Relaxed structures from a DFT study of one Ni atom on free-standing pristine monolayer 1T-SnS2

They can include metastable forms and reference structures, such as a clean host or a free molecule. Learned potentials proposed many of the starting structures, and made any amorphous part.

A slab (NiS32Sn16, net moment 2 μB), relaxed in r2SCAN+rVV10:
49
Lattice="14.6204 0 0 -7.3102 12.6617 0 0 0 17" pbc="T T F"
S 1.06 2.725 6.912
S 11.731 2.724 6.909
S 6.395 11.966 6.909
S -0.915 5.836 7.138
S -4.544 12.119 7.137
S 2.711 12.118 7.134
S 4.574 2.636 7.162
S 8.215 2.637 7.16
S 2.74 5.812 7.164
S 6.394 5.804 7.16
S 10.049 5.812 7.162
S -2.743 8.97 7.153
S 0.912 8.968 7.153
S 4.561 8.964 7.161
S 8.228 8.964 7.162
S -0.916 12.135 7.152
Sn -0.915 1.584 7.715
Sn 2.753 1.564 8.609
Sn 6.394 1.572 8.633
Sn 10.034 1.564 8.606
Sn 4.565 4.747 8.626
Sn 8.224 4.749 8.624
Sn -2.733 4.771 8.609
Sn 0.902 4.774 8.612
Sn -4.56 7.92 8.634
Sn -0.916 7.927 8.623
Sn 2.729 7.922 8.635
Sn 6.394 7.916 8.625
Sn -6.374 11.076 8.609
Sn -2.733 11.075 8.622
Sn 0.901 11.074 8.621
Sn 4.543 11.078 8.605
S 11.845 0.511 10.047
S 0.944 0.509 10.051
S 4.579 0.519 10.087
S 8.21 0.519 10.086
Ni -0.915 1.584 10.072
S -0.915 3.731 10.052
S 2.71 3.676 10.058
S 6.395 3.694 10.086
S 10.079 3.676 10.056
S -2.741 6.875 10.088
S 0.91 6.877 10.09
S 4.567 6.859 10.087
S 8.223 6.859 10.086
S -4.555 10.019 10.088
S -0.915 10.026 10.091
S 2.725 10.02 10.086
S 6.394 10.059 10.056

A slab (NiS32Sn16), relaxed in r2SCAN+rVV10:
49
Lattice="14.6204 0 0 -7.3102 12.6617 0 0 0 17" pbc="T T F"
S 0.916 2.659 6.548
S 8.159 2.674 6.54
S 11.871 2.655 6.528
S 8.233 8.939 6.542
S 4.554 8.956 6.549
S -4.538 12.138 6.542
S 2.723 12.132 6.529
S 6.392 12.137 6.481
S 4.583 2.663 6.587
S -0.914 5.786 6.57
S 2.745 5.802 6.588
S 6.38 5.776 6.583
S 10.041 5.8 6.575
S -2.755 8.977 6.57
S 0.928 8.978 6.57
S -0.916 12.145 6.576
Sn -0.915 1.604 7.922
Sn 9.973 1.628 7.94
Sn -6.369 11.063 7.909
Sn 4.551 11.071 7.924
Sn 2.779 1.611 8.038
Sn -2.743 4.757 8.031
Sn 0.91 4.757 8.045
Sn -4.564 7.91 8.037
Sn -0.917 7.915 8.037
Sn 2.732 7.913 8.046
Sn 6.391 7.863 8.033
Sn -2.736 11.077 8.038
Sn 0.905 11.076 8.032
Sn 6.385 1.582 8.057
Sn 4.555 4.754 8.078
Sn 8.218 4.758 8.053
S 0.821 0.451 9.492
S 4.596 0.511 9.525
S 8.23 0.527 9.49
S 12.006 0.455 9.509
S -0.923 3.663 9.472
S 2.725 3.726 9.534
S 6.398 3.693 9.521
S 10.054 3.69 9.489
S -2.755 6.846 9.506
S 8.249 6.844 9.521
S 0.916 6.856 9.511
S 4.537 6.857 9.532
S -4.584 10.031 9.472
S -0.91 10.04 9.506
S 2.763 10.046 9.472
S 6.416 10.144 9.493
Ni 6.408 12.129 10.519

A slab (NiS32Sn16), relaxed in r2SCAN+rVV10:
49
Lattice="14.6204 0 0 -7.3102 12.6617 0 0 0 17" pbc="T T F"
S 0.962 2.689 6.542
S 11.901 2.689 6.542
S 6.432 5.751 6.523
S 4.603 8.979 6.532
S 8.26 8.979 6.531
S -4.518 12.143 6.546
S 2.761 12.143 6.546
S 6.432 12.155 6.486
S 4.631 2.659 6.577
S 8.233 2.659 6.577
S -0.879 5.814 6.57
S 2.784 5.824 6.571
S 10.079 5.824 6.571
S -2.722 9.001 6.565
S 0.966 9.001 6.565
S -0.879 12.16 6.579
Sn -0.879 1.641 7.914
Sn 6.432 7.838 7.922
Sn -6.344 11.095 7.929
Sn 4.587 11.095 7.929
Sn 2.82 1.627 8.037
Sn 10.043 1.627 8.037
Sn -2.706 4.779 8.039
Sn 0.949 4.779 8.038
Sn 4.596 4.76 8.042
Sn 8.267 4.76 8.042
Sn -4.525 7.933 8.03
Sn -0.879 7.936 8.032
Sn 2.768 7.933 8.03
Sn -2.701 11.097 8.039
Sn 0.944 11.097 8.039
Sn 6.432 1.59 8.067
S 0.837 0.509 9.499
S 4.63 0.522 9.528
S 8.234 0.522 9.528
S 12.026 0.509 9.5
S -0.878 3.703 9.477
S 6.432 3.721 9.506
S 2.781 3.76 9.521
S 10.083 3.76 9.522
S -2.724 6.878 9.504
S 0.967 6.878 9.504
S 4.619 6.894 9.476
S 8.244 6.894 9.476
S -4.562 10.053 9.472
S -0.879 10.05 9.504
S 2.805 10.052 9.472
S 6.432 10.188 9.509
Ni 6.432 12.17 10.514

A slab (NiS32Sn16, net moment 2 μB), relaxed in r2SCAN+rVV10:
49
Lattice="14.6204 0 0 -7.3102 12.6617 0 0 0 17" pbc="T T F"
S 0.888 2.694 6.901
S -0.963 5.789 6.937
S 2.74 5.789 6.938
S 6.373 5.768 6.948
S 10.024 5.769 6.947
S 8.199 8.911 6.932
S -2.786 8.951 6.907
S 0.889 8.971 6.888
S 4.564 8.951 6.906
S -4.594 12.104 6.852
S 6.373 12.105 6.851
S -0.943 12.166 6.925
S 2.719 12.166 6.924
S 8.198 2.643 6.96
S 11.898 2.611 7.048
S 4.497 2.609 7.053
Ni 0.891 0.557 7.832
Sn -2.811 11.095 8.33
Sn 4.588 11.095 8.329
Sn 6.39 1.579 8.434
Sn 10.008 1.579 8.432
Sn 0.888 4.726 8.369
Sn 8.199 4.738 8.437
Sn 4.555 4.767 8.439
Sn 11.842 4.768 8.437
Sn -0.939 7.92 8.357
Sn 2.716 7.92 8.357
Sn 6.356 7.879 8.396
Sn 10.041 7.879 8.396
Sn 0.889 11.075 8.358
Sn 8.199 10.884 8.47
Sn 2.837 1.683 8.727
Sn 13.56 1.684 8.718
S 0.888 6.862 9.818
S -0.959 10.033 9.803
S 2.737 10.033 9.803
S 8.199 0.505 9.876
S 6.377 3.692 9.905
S 10.02 3.692 9.904
S -2.761 6.879 9.87
S 4.538 6.879 9.871
S 8.199 6.853 9.873
S -4.575 9.985 9.884
S 6.352 9.986 9.883
S 4.61 0.474 9.958
S 11.79 0.476 9.954
S -0.952 3.799 9.984
S 2.728 3.801 9.987
S 0.888 0.553 10.148
